Relaxed structures: P-43m Cu3NbS4(110) on R-3c TeO3(01-12)

2 cells of Cu3NbS4(110) on 3 of TeO3(01-12), with [001] along [01-1-1]; the film is strained by −4.9% and −4.9% in the plane and +3.7% along its normal. The learned potential PET-MAD placed the film on the substrate, for up to three pairs of terminations. DFT then relaxed up to 6 Å on each side of the interface, with the rest of the substrate held and the rest of the film rigid, and the same atoms of each slab alone.

The interface (30 Cu, 10 Nb, 108 O, 40 S and 36 Te atoms), relaxed in r2SCAN+rVV10:
224
Lattice="0 5.1811 0 -14.6491 0 0 0 0 56" pbc="T T F"
O -12.841 4.127 7.004
O -7.958 4.127 7.004
O -3.075 4.127 7.004
O -11.181 2.418 8.176
O -6.298 2.418 8.176
O -1.415 2.418 8.176
O -10.513 5.045 8.278
O -5.63 5.045 8.278
O -0.747 5.045 8.278
Te -12.195 4.055 8.679
Te -7.312 4.055 8.679
Te -2.429 4.055 8.679
Te -9.78 1.45 9.028
Te -4.897 1.45 9.028
Te -0.014 1.45 9.028
O -13.001 0.573 9.313
O -8.118 0.573 9.313
O -3.235 0.573 9.313
O -13.738 3.06 9.408
O -8.855 3.06 9.408
O -3.972 3.06 9.408
O -11.514 3.898 10.546
O -6.631 3.898 10.546
O -1.748 3.898 10.546
O -10.563 1.294 10.712
O -5.68 1.294 10.712
O -0.796 1.294 10.712
O -13.081 2.102 11.887
O -8.198 2.102 11.887
O -3.315 2.102 11.887
O -13.793 4.711 11.871
O -8.91 4.711 11.871
O -4.027 4.711 11.871
Te -12.205 3.747 12.381
Te -7.322 3.747 12.381
Te -2.439 3.747 12.381
Te -14.645 1.151 12.46
Te -9.762 1.151 12.46
Te -4.879 1.151 12.46
O -11.33 0.186 12.936
O -6.447 0.186 12.936
O -1.564 0.186 12.936
O -10.644 2.777 12.936
O -5.761 2.777 12.936
O -0.878 2.777 12.936
O -13.963 1.013 14.211
O -9.08 1.013 14.211
O -4.197 1.013 14.211
O -12.894 3.604 14.211
O -8.011 3.604 14.211
O -3.128 3.604 14.211
O -11.33 1.84 15.486
O -6.447 1.84 15.486
O -1.564 1.84 15.486
O -10.644 4.431 15.486
O -5.761 4.431 15.486
O -0.878 4.431 15.486
Te -9.766 0.869 15.985
Te -4.883 0.869 15.985
Te 0 0.869 15.985
Te -12.208 3.459 15.985
Te -7.325 3.459 15.985
Te -2.442 3.459 15.985
O -13.772 2.487 16.484
O -8.889 2.487 16.484
O -4.005 2.487 16.484
O -13.085 5.078 16.484
O -8.202 5.078 16.484
O -3.319 5.078 16.484
O -10.453 0.724 17.759
O -5.57 0.724 17.759
O -0.687 0.724 17.759
O -11.521 3.314 17.759
O -6.638 3.314 17.759
O -1.755 3.314 17.759
O -13.085 1.551 19.034
O -8.202 1.551 19.034
O -3.319 1.551 19.034
O -13.772 4.141 19.034
O -8.889 4.141 19.034
O -4.005 4.141 19.034
Te -9.766 0.579 19.533
Te -4.883 0.579 19.533
Te 0 0.579 19.533
Te -12.208 3.17 19.533
Te -7.325 3.17 19.533
Te -2.442 3.17 19.533
O -10.644 2.198 20.032
O -5.761 2.198 20.032
O -0.878 2.198 20.032
O -11.33 4.788 20.032
O -6.447 4.788 20.032
O -1.564 4.788 20.032
O -13.963 0.434 21.307
O -9.08 0.434 21.307
O -4.197 0.434 21.307
O -12.894 3.025 21.307
O -8.011 3.025 21.307
O -3.128 3.025 21.307
O -11.33 1.261 22.582
O -6.447 1.261 22.582
O -1.564 1.261 22.582
O -10.644 3.852 22.582
O -5.761 3.852 22.582
O -0.878 3.852 22.582
Te -14.643 0.289 23.102
Te -9.762 0.295 23.077
Te -4.888 0.29 23.081
Te -12.198 2.881 23.061
Te -7.319 2.881 23.137
Te -2.447 2.885 23.084
O -13.746 1.903 23.627
O -8.921 1.936 23.553
O -3.997 1.907 23.61
O -13.076 4.489 23.6
O -8.185 4.536 23.555
O -3.31 4.507 23.6
O -10.515 0.198 24.836
O -11.466 2.768 24.837
O -0.613 0.129 24.917
O -5.554 0.168 24.858
O -1.741 2.736 24.865
O -6.636 2.77 24.931
O -8.086 0.884 25.9
O -8.978 3.503 25.889
O -3.244 0.904 26.219
O -13.718 3.517 26.215
O -4.013 3.554 26.18
O -12.968 0.921 26.27
Te -9.585 5.154 26.504
Te -4.912 0.024 26.639
Te -12.092 2.572 26.578
Te -2.436 2.578 26.623
Te -14.59 5.18 26.729
Te -7.411 2.567 26.751
O -10.542 1.586 27.148
O -0.816 1.663 27.128
O -5.618 1.629 27.249
O -11.24 4.184 27.243
O -6.38 4.236 27.225
O -1.579 4.23 27.151
O -9.008 4.921 28.275
O -4.21 4.929 28.535
O -14.226 4.974 28.544
Cu -10.5 4.095 29.086
S -2.632 2.424 29.179
S -12.285 2.418 29.309
Cu -1.251 4.23 29.328
Nb -4.114 4.11 30.145
S -6.308 4.948 30.869
Nb -12.23 3.841 31.108
S -10.252 5.085 31.102
S -2.588 0.263 31.232
Cu -12.074 1.242 31.267
S -14.012 0.043 31.4
Cu -4.712 1.007 31.662
S -4.645 2.907 32.522
Cu -6.539 4.089 32.957
Cu -2.835 4.071 33.035
S -12.031 2.571 33.077
Cu -10.22 3.932 33.074
S -8.334 2.618 33.167
S -1.071 2.599 33.19
Cu -13.833 3.927 33.227
S -13.808 0.033 35.096
S -10.278 0.04 35.099
S -6.484 0.033 35.096
S -2.954 0.04 35.099
Cu -8.383 1.315 35.101
Cu -1.059 1.315 35.101
Nb -8.381 3.896 35.097
Nb -1.056 3.896 35.097
S -8.377 2.609 37.022
S -1.052 2.609 37.022
Cu -13.872 3.99 37.095
Cu -10.21 3.985 37.094
Cu -6.547 3.99 37.095
Cu -2.885 3.985 37.094
S -12.039 2.608 37.169
S -4.714 2.608 37.169
S -13.941 0.04 39.094
S -10.146 0.033 39.09
S -6.616 0.04 39.094
S -2.822 0.033 39.09
Cu -12.046 1.315 39.096
Cu -4.721 1.315 39.096
Nb -12.043 3.896 39.091
Nb -4.718 3.896 39.091
S -12.039 2.609 41.017
S -4.714 2.609 41.017
Cu -13.872 3.985 41.089
Cu -10.209 3.99 41.09
Cu -6.547 3.985 41.089
Cu -2.885 3.99 41.09
S -8.377 2.608 41.163
S -1.052 2.608 41.163
S -13.808 0.033 43.084
S -10.278 0.04 43.088
S -6.484 0.033 43.084
S -2.954 0.04 43.088
Cu -8.383 1.315 43.09
Cu -1.059 1.315 43.09
Nb -8.381 3.896 43.086
Nb -1.056 3.896 43.086
S -8.387 2.606 45.001
S -1.063 2.606 45.001
Cu -10.266 3.946 45.042
Cu -2.942 3.946 45.042
Cu -13.897 4.056 45.128
Cu -6.572 4.056 45.128
S -12.1 2.633 45.229
S -4.776 2.633 45.229
S -10.082 0.033 46.945
S -2.757 0.033 46.945
S -13.898 0.085 47.092
S -6.574 0.085 47.092
Cu -11.965 1.325 47.103
Cu -4.641 1.325 47.103
Nb -12.059 3.914 47.161
Nb -4.734 3.914 47.161
Cu -9.892 3.66 48.515
Cu -2.567 3.66 48.515
S -11.724 2.546 49.039
S -4.399 2.546 49.039

The strained slab of P-43m Cu3NbS4(110) alone (30 Cu, 10 Nb and 40 S atoms), relaxed in r2SCAN+rVV10:
80
Lattice="0 5.1811 0 -14.6491 0 0 0 0 33.6" pbc="T T F"
S -11.521 2.679 6.857
S -4.205 2.68 6.856
Cu -9.741 3.87 7.322
Cu -2.424 3.873 7.317
Nb -11.88 4.031 8.742
Nb -4.558 4.032 8.742
S -13.722 0.203 8.799
S -6.399 0.205 8.801
Cu -11.774 1.445 8.793
Cu -4.45 1.446 8.793
S -9.902 0.15 8.96
S -2.578 0.15 8.957
S -11.922 2.743 10.681
S -4.597 2.743 10.68
Cu -13.713 4.17 10.763
Cu -6.388 4.17 10.764
S -8.212 2.734 10.892
S -0.887 2.734 10.891
Cu -10.101 4.063 10.856
Cu -2.775 4.064 10.855
S -13.629 0.161 12.805
S -10.099 0.168 12.809
S -6.305 0.161 12.805
S -2.774 0.168 12.809
Cu -8.204 1.444 12.811
Cu -0.879 1.444 12.811
Nb -8.201 4.025 12.807
Nb -0.877 4.025 12.807
S -8.197 2.738 14.732
S -0.873 2.738 14.732
Cu -13.692 4.119 14.805
Cu -10.03 4.114 14.804
Cu -6.368 4.119 14.805
Cu -2.706 4.114 14.804
S -11.86 2.736 14.879
S -4.535 2.736 14.879
S -13.761 0.168 16.804
S -9.967 0.161 16.8
S -6.437 0.168 16.804
S -2.642 0.161 16.8
Cu -11.866 1.444 16.805
Cu -4.542 1.444 16.805
Nb -11.864 4.025 16.801
Nb -4.539 4.025 16.801
S -11.86 2.738 18.727
S -4.535 2.738 18.727
Cu -13.693 4.114 18.798
Cu -10.03 4.119 18.8
Cu -6.368 4.114 18.798
Cu -2.705 4.119 18.8
S -8.197 2.736 18.873
S -0.873 2.736 18.873
S -13.629 0.161 20.794
S -10.099 0.168 20.798
S -6.305 0.161 20.794
S -2.774 0.168 20.798
Cu -8.204 1.444 20.8
Cu -0.879 1.444 20.8
Nb -8.201 4.025 20.796
Nb -0.877 4.025 20.796
S -8.208 2.735 22.71
S -0.883 2.735 22.71
Cu -10.087 4.074 22.752
Cu -2.762 4.074 22.752
Cu -13.718 4.185 22.838
Cu -6.393 4.185 22.838
S -11.921 2.761 22.939
S -4.597 2.761 22.939
S -9.902 0.162 24.655
S -2.578 0.162 24.655
S -13.719 0.213 24.802
S -6.394 0.213 24.802
Cu -11.786 1.454 24.812
Cu -4.461 1.454 24.812
Nb -11.879 4.043 24.871
Nb -4.555 4.043 24.871
Cu -9.712 3.789 26.225
Cu -2.388 3.789 26.225
S -11.545 2.675 26.748
S -4.22 2.675 26.748
